Relaxed structures from a DFT study of SiFCH3 adsorbed on Si-terminated TaSi2(10-12)

They can include metastable forms and reference structures, such as a clean host or a free molecule. Learned potentials proposed many of the starting structures, and made any amorphous part.

A slab (CFH3Si61Ta27), relaxed in rev-vdW-DF2 with the first 45 atoms held:
93
Lattice="14.3049 0 0 -4.6427 10.6756 0 0 0 25" pbc="T T F"
Si 10.787 1.638 6
Si 6.519 2.264 6.038
Si -0.298 5.197 6
Si 9.74 5.822 6.038
Si 2.923 8.755 6
Si -1.344 9.381 6.038
Si 13.721 0.529 6.488
Si 2.636 4.087 6.488
Si 5.857 7.646 6.488
Ta 8.317 0.564 6.88
Si 4.068 1.101 6.86
Ta 11.538 4.123 6.88
Si 7.289 4.66 6.86
Ta 0.454 7.681 6.88
Si 10.509 8.218 6.86
Ta 0.257 3.004 7.31
Ta 3.478 6.563 7.31
Ta 6.698 10.121 7.31
Ta 1.67 0.107 7.74
Ta 4.891 3.665 7.74
Ta 8.112 7.224 7.74
Si 9.069 3.049 7.759
Si -2.015 6.607 7.759
Si 1.205 10.166 7.759
Si 12.182 1.921 8.132
Si 1.098 5.48 8.132
Si 4.319 9.038 8.132
Si 6.761 2.045 8.581
Si 2.493 2.671 8.62
Si 9.981 5.604 8.581
Si 5.714 6.229 8.62
Si -1.103 9.162 8.581
Si 8.935 9.788 8.62
Si 9.695 0.936 9.069
Si -1.389 4.494 9.069
Si 1.831 8.053 9.069
Si 0.042 1.508 9.442
Si 3.263 5.067 9.442
Si 6.483 8.625 9.442
Ta 4.291 0.971 9.461
Ta 7.512 4.53 9.461
Ta 10.733 8.088 9.461
Ta 10.536 3.411 9.891
Ta -0.548 6.97 9.891
Ta 2.672 10.528 9.891
Ta 11.957 0.508 10.302
Si 5.046 3.446 10.313
Ta 0.864 4.068 10.297
Si 8.261 7.005 10.322
Ta 4.084 7.633 10.303
Si -2.813 10.57 10.313
Si 8.178 2.326 10.695
Si 11.407 5.885 10.694
Si 0.308 9.44 10.699
Si 12.767 3.083 11.169
Si 5.922 6.014 11.242
Si 1.693 6.641 11.173
Si 4.908 10.206 11.175
Si 2.707 2.461 11.257
Si 9.16 9.561 11.295
Si 5.648 1.369 11.715
Si 8.864 4.916 11.712
Si -2.259 8.489 11.785
Ta 0.282 1.433 12.014
Ta 3.509 4.971 12.024
Ta 6.715 8.535 12.018
Si 10.395 1.918 12.197
Si -0.656 5.466 12.177
Si 2.541 9.04 12.205
Ta 3.333 0.234 12.391
Ta 6.548 3.793 12.392
Ta 9.768 7.306 12.439
Ta 7.909 0.921 12.839
Ta 11.134 4.465 12.835
Ta 0.042 8.03 12.845
Si 12.205 0.269 12.942
Si 1.137 3.822 12.943
Si 4.355 7.377 12.949
Si 4.143 2.668 13.25
Si 7.345 6.236 13.251
Si -3.713 9.937 13.31
Si 12.751 2.633 13.579
Si 8.875 3.307 13.62
Si 1.677 6.202 13.576
Si -2.164 6.788 13.607
Si 4.867 9.743 13.576
Si 1.009 10.43 13.609
Si 9.694 8.283 14.865
H 7.389 9.088 15.44
F -3.425 7.963 15.953
C 8.296 8.821 15.997
H 8.609 9.676 16.616
H 8.063 7.98 16.669

A slab (CFH3Si61Ta27), relaxed in rev-vdW-DF2 with the first 45 atoms held:
93
Lattice="14.3049 0 0 -4.6427 10.6756 0 0 0 25" pbc="T T F"
Si 10.787 1.638 6
Si 6.519 2.264 6.038
Si -0.298 5.197 6
Si 9.74 5.822 6.038
Si 2.923 8.755 6
Si -1.344 9.381 6.038
Si 13.721 0.529 6.488
Si 2.636 4.087 6.488
Si 5.857 7.646 6.488
Ta 8.317 0.564 6.88
Si 4.068 1.101 6.86
Ta 11.538 4.123 6.88
Si 7.289 4.66 6.86
Ta 0.454 7.681 6.88
Si 10.509 8.218 6.86
Ta 0.257 3.004 7.31
Ta 3.478 6.563 7.31
Ta 6.698 10.121 7.31
Ta 1.67 0.107 7.74
Ta 4.891 3.665 7.74
Ta 8.112 7.224 7.74
Si 9.069 3.049 7.759
Si -2.015 6.607 7.759
Si 1.205 10.166 7.759
Si 12.182 1.921 8.132
Si 1.098 5.48 8.132
Si 4.319 9.038 8.132
Si 6.761 2.045 8.581
Si 2.493 2.671 8.62
Si 9.981 5.604 8.581
Si 5.714 6.229 8.62
Si -1.103 9.162 8.581
Si 8.935 9.788 8.62
Si 9.695 0.936 9.069
Si -1.389 4.494 9.069
Si 1.831 8.053 9.069
Si 0.042 1.508 9.442
Si 3.263 5.067 9.442
Si 6.483 8.625 9.442
Ta 4.291 0.971 9.461
Ta 7.512 4.53 9.461
Ta 10.733 8.088 9.461
Ta 10.536 3.411 9.891
Ta -0.548 6.97 9.891
Ta 2.672 10.528 9.891
Ta 11.948 0.513 10.304
Si 5.044 3.44 10.312
Ta 0.861 4.074 10.302
Si 8.264 7.002 10.311
Ta 4.085 7.634 10.301
Si -2.815 10.561 10.312
Si 8.181 2.327 10.701
Si 11.403 5.888 10.687
Si 0.312 9.441 10.7
Si 12.777 3.109 11.237
Si 1.691 6.64 11.168
Si 9.151 9.57 11.236
Si 4.913 10.202 11.179
Si 2.706 2.463 11.26
Si 5.919 6.017 11.256
Si 5.649 1.36 11.717
Si 8.861 4.928 11.712
Si -2.208 8.487 11.704
Ta 0.298 1.403 12.017
Ta 3.508 4.969 12.022
Ta 6.725 8.522 12.024
Si 10.424 1.925 12.22
Si -0.686 5.489 12.208
Si 2.537 9.044 12.208
Ta 3.324 0.235 12.387
Ta 6.542 3.792 12.387
Ta 9.769 7.353 12.379
Ta 7.915 0.913 12.843
Si 12.23 0.202 12.936
Si 1.135 3.831 12.936
Ta 11.127 4.508 12.866
Si 4.343 7.381 12.941
Ta 0.046 8.032 12.852
Si 4.152 2.665 13.245
Si 7.371 6.22 13.241
Si -3.728 9.786 13.235
Si 12.766 2.46 13.63
Si 8.856 3.31 13.59
Si 1.714 6.233 13.568
Si -2.229 6.885 13.635
Si 4.879 9.747 13.582
Si 0.999 10.432 13.624
Si 11.949 4.033 15.269
H -0.181 5.158 15.722
F 10.987 3.251 16.326
C -0.98 4.72 16.338
H -0.557 3.937 16.983
H -1.388 5.516 16.982

A slab (CFH3Si61Ta27), relaxed in rev-vdW-DF2 with the first 45 atoms held:
93
Lattice="14.3049 0 0 -4.6427 10.6756 0 0 0 25" pbc="T T F"
Si 10.787 1.638 6
Si 6.519 2.264 6.038
Si -0.298 5.197 6
Si 9.74 5.822 6.038
Si 2.923 8.755 6
Si -1.344 9.381 6.038
Si 13.721 0.529 6.488
Si 2.636 4.087 6.488
Si 5.857 7.646 6.488
Ta 8.317 0.564 6.88
Si 4.068 1.101 6.86
Ta 11.538 4.123 6.88
Si 7.289 4.66 6.86
Ta 0.454 7.681 6.88
Si 10.509 8.218 6.86
Ta 0.257 3.004 7.31
Ta 3.478 6.563 7.31
Ta 6.698 10.121 7.31
Ta 1.67 0.107 7.74
Ta 4.891 3.665 7.74
Ta 8.112 7.224 7.74
Si 9.069 3.049 7.759
Si -2.015 6.607 7.759
Si 1.205 10.166 7.759
Si 12.182 1.921 8.132
Si 1.098 5.48 8.132
Si 4.319 9.038 8.132
Si 6.761 2.045 8.581
Si 2.493 2.671 8.62
Si 9.981 5.604 8.581
Si 5.714 6.229 8.62
Si -1.103 9.162 8.581
Si 8.935 9.788 8.62
Si 9.695 0.936 9.069
Si -1.389 4.494 9.069
Si 1.831 8.053 9.069
Si 0.042 1.508 9.442
Si 3.263 5.067 9.442
Si 6.483 8.625 9.442
Ta 4.291 0.971 9.461
Ta 7.512 4.53 9.461
Ta 10.733 8.088 9.461
Ta 10.536 3.411 9.891
Ta -0.548 6.97 9.891
Ta 2.672 10.528 9.891
Ta 11.955 0.512 10.3
Si 5.041 3.437 10.298
Ta 0.856 4.066 10.289
Ta 4.081 7.615 10.311
Si -2.817 10.557 10.307
Si 8.283 7.011 10.371
Si 8.193 2.318 10.689
Si 11.4 5.889 10.703
Si 0.313 9.442 10.691
Si 12.772 3.071 11.163
Si 5.994 6.032 11.168
Si 1.698 6.617 11.156
Si 9.178 9.578 11.241
Si 4.923 10.19 11.175
Si 2.702 2.462 11.251
Si 5.645 1.336 11.715
Si 8.863 4.919 11.714
Si -2.221 8.469 11.725
Ta 0.294 1.411 12.024
Ta 3.546 4.96 12.049
Ta 6.731 8.519 12.046
Si 10.389 1.933 12.207
Si -0.673 5.472 12.19
Si 2.505 9.069 12.185
Ta 3.317 0.225 12.378
Ta 6.521 3.728 12.352
Ta 9.809 7.375 12.45
Ta 7.918 0.909 12.833
Ta 11.14 4.475 12.833
Ta 0.061 8.027 12.829
Si 12.184 0.311 12.924
Si 1.164 3.843 12.928
Si 4.287 7.427 12.957
Si 4.143 2.616 13.246
Si -3.692 9.804 13.26
Si 12.797 2.677 13.573
Si 8.856 3.314 13.622
Si 6.111 5.933 13.615
Si 1.757 6.266 13.569
Si -2.15 6.848 13.629
Si 4.915 9.773 13.596
Si 0.995 10.428 13.625
Si 7.516 7.696 14.372
F 8.994 6.836 14.528
C 7.329 8.412 16.09
H 7.994 9.283 16.201
H 6.295 8.744 16.259
H 7.594 7.663 16.85

A slab (CFH3Si61Ta27), relaxed in rev-vdW-DF2 with the first 45 atoms held:
93
Lattice="14.3049 0 0 -4.6427 10.6756 0 0 0 25" pbc="T T F"
Si 10.787 1.638 6
Si 6.519 2.264 6.038
Si -0.298 5.197 6
Si 9.74 5.822 6.038
Si 2.923 8.755 6
Si -1.344 9.381 6.038
Si 13.721 0.529 6.488
Si 2.636 4.087 6.488
Si 5.857 7.646 6.488
Ta 8.317 0.564 6.88
Si 4.068 1.101 6.86
Ta 11.538 4.123 6.88
Si 7.289 4.66 6.86
Ta 0.454 7.681 6.88
Si 10.509 8.218 6.86
Ta 0.257 3.004 7.31
Ta 3.478 6.563 7.31
Ta 6.698 10.121 7.31
Ta 1.67 0.107 7.74
Ta 4.891 3.665 7.74
Ta 8.112 7.224 7.74
Si 9.069 3.049 7.759
Si -2.015 6.607 7.759
Si 1.205 10.166 7.759
Si 12.182 1.921 8.132
Si 1.098 5.48 8.132
Si 4.319 9.038 8.132
Si 6.761 2.045 8.581
Si 2.493 2.671 8.62
Si 9.981 5.604 8.581
Si 5.714 6.229 8.62
Si -1.103 9.162 8.581
Si 8.935 9.788 8.62
Si 9.695 0.936 9.069
Si -1.389 4.494 9.069
Si 1.831 8.053 9.069
Si 0.042 1.508 9.442
Si 3.263 5.067 9.442
Si 6.483 8.625 9.442
Ta 4.291 0.971 9.461
Ta 7.512 4.53 9.461
Ta 10.733 8.088 9.461
Ta 10.536 3.411 9.891
Ta -0.548 6.97 9.891
Ta 2.672 10.528 9.891
Ta 11.948 0.517 10.302
Si 5.048 3.444 10.312
Ta 0.863 4.072 10.304
Si 8.263 6.999 10.313
Ta 4.082 7.633 10.301
Si -2.821 10.56 10.311
Si 8.175 2.325 10.699
Si 11.401 5.886 10.7
Si 0.319 9.445 10.688
Si 2.71 2.452 11.233
Si 12.777 3.086 11.18
Si 1.695 6.671 11.239
Si 4.913 10.202 11.174
Si 5.927 6.022 11.259
Si 9.139 9.575 11.256
Si 5.654 1.371 11.703
Si 8.87 4.919 11.717
Si -2.224 8.487 11.714
Ta 0.283 1.404 12.024
Ta 3.518 4.962 12.017
Ta 6.726 8.528 12.024
Si 10.4 1.926 12.208
Si -0.662 5.484 12.216
Si 2.534 9.051 12.2
Ta 3.327 0.237 12.377
Ta 6.545 3.794 12.387
Ta 9.762 7.351 12.387
Ta 7.908 0.915 12.85
Ta 11.137 4.474 12.843
Si 12.206 0.257 12.944
Si 1.152 3.746 12.936
Si 4.356 7.378 12.937
Ta 0.047 8.072 12.869
Si 4.135 2.669 13.234
Si 7.372 6.224 13.246
Si -3.717 9.78 13.242
Si 12.731 2.619 13.579
Si 8.863 3.315 13.622
Si 1.663 5.995 13.626
Si -2.227 6.87 13.592
Si 4.898 9.761 13.576
Si 0.994 10.446 13.634
Si 0.937 7.605 15.248
F 2.247 8.343 15.884
H -0.613 6.033 16.367
C 0.091 6.803 16.715
H -0.48 7.563 17.271
H 0.823 6.348 17.397

A slab (CFH3Si61Ta27), relaxed in rev-vdW-DF2 with the first 45 atoms held:
93
Lattice="14.3049 0 0 -4.6427 10.6756 0 0 0 25" pbc="T T F"
Si 10.787 1.638 6
Si 6.519 2.264 6.038
Si -0.298 5.197 6
Si 9.74 5.822 6.038
Si 2.923 8.755 6
Si -1.344 9.381 6.038
Si 13.721 0.529 6.488
Si 2.636 4.087 6.488
Si 5.857 7.646 6.488
Ta 8.317 0.564 6.88
Si 4.068 1.101 6.86
Ta 11.538 4.123 6.88
Si 7.289 4.66 6.86
Ta 0.454 7.681 6.88
Si 10.509 8.218 6.86
Ta 0.257 3.004 7.31
Ta 3.478 6.563 7.31
Ta 6.698 10.121 7.31
Ta 1.67 0.107 7.74
Ta 4.891 3.665 7.74
Ta 8.112 7.224 7.74
Si 9.069 3.049 7.759
Si -2.015 6.607 7.759
Si 1.205 10.166 7.759
Si 12.182 1.921 8.132
Si 1.098 5.48 8.132
Si 4.319 9.038 8.132
Si 6.761 2.045 8.581
Si 2.493 2.671 8.62
Si 9.981 5.604 8.581
Si 5.714 6.229 8.62
Si -1.103 9.162 8.581
Si 8.935 9.788 8.62
Si 9.695 0.936 9.069
Si -1.389 4.494 9.069
Si 1.831 8.053 9.069
Si 0.042 1.508 9.442
Si 3.263 5.067 9.442
Si 6.483 8.625 9.442
Ta 4.291 0.971 9.461
Ta 7.512 4.53 9.461
Ta 10.733 8.088 9.461
Ta 10.536 3.411 9.891
Ta -0.548 6.97 9.891
Ta 2.672 10.528 9.891
Ta 11.95 0.503 10.29
Si 5.034 3.437 10.299
Ta 0.862 4.073 10.3
Si 8.277 7.019 10.306
Ta 4.091 7.632 10.306
Si -2.816 10.56 10.31
Si 8.177 2.314 10.685
Si 11.401 5.881 10.694
Si 0.315 9.443 10.694
Si 12.779 3.076 11.171
Si 1.694 6.639 11.172
Si 4.906 10.194 11.166
Si 2.696 2.459 11.255
Si 5.918 6.021 11.289
Si 9.151 9.581 11.254
Si 5.647 1.358 11.706
Si 8.858 4.919 11.738
Si -2.207 8.485 11.713
Ta 0.289 1.407 12.029
Ta 3.513 4.968 12.025
Ta 6.73 8.555 12.01
Si 10.428 1.918 12.204
Si -0.68 5.479 12.202
Si 2.525 9.034 12.208
Ta 6.535 3.773 12.35
Ta 3.33 0.23 12.381
Ta 9.785 7.349 12.372
Ta 7.911 0.912 12.82
Ta 11.139 4.479 12.834
Ta 0.052 8.031 12.834
Si 12.218 0.261 12.934
Si 1.128 3.825 12.944
Si 4.331 7.396 12.953
Si 4.14 2.669 13.236
Si 7.438 6.358 13.243
Si -3.711 9.786 13.243
Si 12.765 2.648 13.57
Si 8.826 3.281 13.639
Si 1.666 6.19 13.577
Si -2.211 6.863 13.609
Si 4.908 9.782 13.575
Si 1.013 10.437 13.625
Si 7.779 4.906 15.07
F 6.408 4.314 15.729
H 9.687 6.046 16.174
C 8.759 5.572 16.521
H 8.155 6.313 17.065
H 9.011 4.749 17.206
